Relaxed structures: I-43m Li3NbO4(110) on P31c Ge3N4(10-10)

2 cells of Li3NbO4(110) on 2 of Ge3N4(10-10), with [001] along [1-210]; the film is strained by +0.4% and −1.8% in the plane and +0.8% along its normal. The learned potential PET-MAD placed the film on the substrate, for up to three pairs of terminations. DFT then relaxed up to 6 Å on each side of the interface, with the rest of the substrate held and the rest of the film rigid, and the same atoms of each slab alone.

The strained slab of I-43m Li3NbO4(110) alone (72 Li, 24 Nb and 96 O atoms), relaxed in r2SCAN+rVV10:
192
Lattice="0 8.2073 0 -11.8711 0 0 0 0 30.72" pbc="T T F"
O -5.765 1.526 6.512
O -11.7 5.629 6.512
O -2.849 1.799 6.57
Li -11.715 3.823 6.648
O -8.784 5.903 6.57
Li -5.78 7.927 6.648
Li -2.722 3.635 6.779
Li -8.658 7.739 6.779
Nb -4.339 1.812 7.613
Nb -10.275 5.916 7.613
Li -1.498 1.514 7.926
Li -7.121 1.768 7.888
O -4.287 3.696 7.904
O -1.28 3.736 7.925
Li -7.434 5.617 7.926
Li -1.185 5.872 7.888
O -10.222 7.799 7.904
O -7.216 7.84 7.925
O -10.365 3.703 8.034
O -4.429 7.807 8.033
O -7.4 3.688 8.089
O -1.464 7.792 8.089
Li -10.348 1.455 8.24
Li -4.412 5.559 8.24
O -3.07 1.542 9.41
O -5.753 1.577 9.384
O -11.846 1.708 9.393
O -8.892 1.69 9.422
Nb -8.673 3.565 9.384
Nb -0.152 3.586 9.445
Li -5.847 3.788 9.354
O -9.006 5.646 9.41
O -11.689 5.681 9.384
O -5.91 5.812 9.392
O -2.956 5.794 9.422
Nb -6.088 7.69 9.445
Nb -2.737 7.669 9.384
Li -11.783 7.892 9.355
Li -2.993 3.822 9.462
Li -8.929 7.926 9.462
O -1.414 3.703 10.823
O -10.422 3.758 10.768
O -7.349 7.806 10.823
O -4.487 7.862 10.767
Li -10.38 1.507 10.874
O -4.445 3.621 10.872
O -7.528 3.686 10.879
Li -4.444 5.611 10.874
O -10.381 7.725 10.872
O -1.592 7.789 10.879
Li -1.408 1.581 11.034
Li -7.343 5.685 11.034
Li -7.533 1.635 11.058
Nb -4.457 1.765 11.084
Li -1.597 5.739 11.058
Nb -10.393 5.868 11.084
O -5.888 1.629 12.297
O -3.029 1.627 12.297
Li -6.086 3.718 12.288
Li -2.835 3.721 12.288
O -11.824 5.733 12.297
O -8.964 5.731 12.297
Li -8.771 7.825 12.288
Li -0.151 7.822 12.288
O -11.826 1.63 12.464
O -8.963 1.627 12.466
Li -8.769 3.721 12.474
Li -0.153 3.717 12.472
O -5.89 5.733 12.464
O -3.028 5.731 12.466
Li -6.089 7.821 12.472
Li -2.833 7.824 12.474
Li -7.341 1.612 13.723
Li -1.581 1.607 13.721
Nb -10.395 1.763 13.673
Li -7.517 5.71 13.721
Li -1.405 5.716 13.723
Nb -4.46 5.867 13.673
Li -4.465 1.504 13.921
O -10.394 3.62 13.887
O -7.347 3.701 13.929
O -1.571 3.699 13.929
Li -10.4 5.608 13.921
O -4.458 7.723 13.887
O -7.506 7.803 13.929
O -1.411 7.805 13.929
O -4.461 3.76 14.009
O -10.396 7.864 14.009
O -11.724 1.561 15.359
O -9.055 1.567 15.36
O -5.922 1.707 15.36
O -2.999 1.711 15.36
Nb -6.139 3.562 15.36
Nb -2.777 3.565 15.359
Li -11.817 3.825 15.361
Li -8.966 3.829 15.36
O -5.788 5.665 15.359
O -3.119 5.671 15.36
O -11.857 5.81 15.36
O -8.934 5.814 15.36
Nb -8.712 7.669 15.359
Nb -0.204 7.666 15.36
Li -5.882 7.929 15.361
Li -3.031 7.933 15.36
O -4.462 3.76 16.709
O -10.397 7.864 16.709
Li -4.464 1.504 16.797
O -10.394 3.619 16.832
O -7.346 3.7 16.791
O -1.574 3.7 16.794
Li -10.4 5.608 16.797
O -4.458 7.722 16.832
O -7.51 7.804 16.794
O -1.41 7.804 16.791
Li -7.342 1.612 16.997
Li -1.582 1.608 17
Nb -10.394 1.762 17.047
Li -7.518 5.712 17
Li -1.406 5.715 16.997
Nb -4.458 5.866 17.047
Li -8.771 3.721 18.247
Li -0.151 3.718 18.246
Li -6.086 7.822 18.246
Li -2.835 7.825 18.247
O -11.824 1.629 18.255
O -8.964 1.627 18.256
O -5.888 5.733 18.255
O -3.029 5.731 18.256
O -5.89 1.63 18.423
O -3.028 1.627 18.424
Li -6.089 3.717 18.431
Li -2.833 3.721 18.433
O -11.826 5.733 18.423
O -8.963 5.731 18.424
Li -8.769 7.824 18.433
Li -0.153 7.821 18.431
Nb -4.46 1.766 19.636
Nb -10.396 5.869 19.636
Li -7.53 1.633 19.652
Li -1.411 1.572 19.67
Li -7.346 5.675 19.67
Li -1.595 5.737 19.652
Li -10.383 1.504 19.836
O -4.446 3.623 19.842
O -7.526 3.687 19.835
Li -4.447 5.608 19.836
O -10.381 7.726 19.842
O -1.59 7.79 19.835
O -1.416 3.701 19.888
O -10.422 3.759 19.949
O -7.352 7.804 19.888
O -4.486 7.863 19.949
Li -2.996 3.824 21.246
Li -8.931 7.928 21.246
O -3.071 1.538 21.317
O -5.747 1.574 21.332
O -11.854 1.701 21.323
O -8.888 1.684 21.285
Nb -8.673 3.554 21.326
Nb -0.157 3.58 21.267
O -9.006 5.642 21.317
O -11.682 5.678 21.332
O -5.918 5.805 21.323
O -2.952 5.787 21.285
Nb -6.093 7.683 21.267
Nb -2.737 7.658 21.326
Li -5.834 3.784 21.372
Li -11.77 7.888 21.372
Li -10.35 1.444 22.452
Li -4.414 5.548 22.452
O -7.403 3.674 22.63
O -1.467 7.778 22.63
O -10.362 3.691 22.681
O -4.427 7.795 22.681
Li -1.521 1.506 22.771
Li -7.086 1.781 22.823
O -4.283 3.702 22.817
O -1.279 3.738 22.787
Li -7.457 5.61 22.771
Li -1.15 5.885 22.823
O -10.219 7.805 22.817
O -7.214 7.842 22.787
Nb -4.324 1.816 23.11
Nb -10.259 5.919 23.11
Li -2.716 3.659 23.925
Li -8.652 7.762 23.925
Li -11.711 3.825 24.043
Li -5.775 7.929 24.043
O -5.756 1.52 24.206
O -2.832 1.818 24.154
O -11.692 5.624 24.206
O -8.768 5.921 24.154
